Relaxed surfaces of HfAu2 (I4/mmm)

Miller indices refer to the conventional cell with roughly a = 3.5 Å, c = 8.6 Å. A slab's termination, or an adsorbate's site, needn't be the most stable one. Unless it was free, the lattice is the bulk crystal's, which may come from another functional.

A (110) slab (12 Au and 6 Hf atoms), relaxed in PBEsol:
18
Lattice="4.9858 0 0 -2.4929 4.3341 0 0 0 27.4646" pbc="T T F"
Hf 0 0 7.522
Au 2.493 1.44 7.481
Au 0 2.894 7.481
Hf 2.493 0 9.909
Au 0 1.438 10.015
Au 2.493 2.896 10.015
Hf 0 0 12.487
Au 2.493 1.445 12.484
Au 0 2.889 12.484
Hf 2.493 0 14.978
Au 0 1.445 14.981
Au 2.493 2.889 14.981
Au 2.493 1.438 17.45
Au 0 2.896 17.45
Hf 0 0 17.556
Hf 2.493 0 19.943
Au 0 1.44 19.984
Au 2.493 2.894 19.984

A (001) slab (8 Au and 4 Hf atoms), relaxed in PBEsol:
12
Lattice="3.5255 0 0 0 3.5255 0 0 0 30.9117" pbc="T T F"
Au 0 0 7.531
Hf 1.763 1.763 8.891
Au 0 0 10.413
Au 1.763 1.763 11.85
Hf 0 0 13.28
Au 1.763 1.763 14.743
Au 0 0 16.169
Hf 1.763 1.763 17.632
Au 0 0 19.062
Au 1.763 1.763 20.499
Hf 0 0 22.02
Au 1.763 1.763 23.381

A (211) slab (20 Au and 10 Hf atoms), relaxed in PBEsol:
30
Lattice="4.9999 0 0 1.271 6.9456 0 0 0 29.9914" pbc="T T F"
Au 4.827 2.82 7.58
Hf 2.505 4.073 8.169
Au 5.011 5.447 8.554
Au 2.525 6.736 8.976
Hf 3.781 1.122 9.413
Au 1.315 2.419 10.048
Au 3.784 3.797 10.663
Hf 1.276 5.188 11.07
Au 3.775 6.519 11.655
Au 5.004 0.91 12.115
Hf 2.512 2.244 12.661
Au 5.028 3.579 13.211
Au 2.525 4.929 13.71
Hf 5.025 6.28 14.2
Au 1.255 0.679 14.725
Au 3.773 2.021 15.266
Hf 1.274 3.365 15.791
Au 3.774 4.716 16.282
Au 1.271 6.066 16.78
Hf 2.516 0.456 17.331
Au 5.024 1.79 17.877
Au 2.524 3.126 18.337
Hf 5.023 4.457 18.921
Au 2.515 5.848 19.329
Au 3.713 0.281 19.943
Hf 1.247 1.577 20.578
Au 3.774 2.909 21.016
Au 1.288 4.198 21.438
Hf 3.794 5.571 21.823
Au 1.472 6.825 22.411
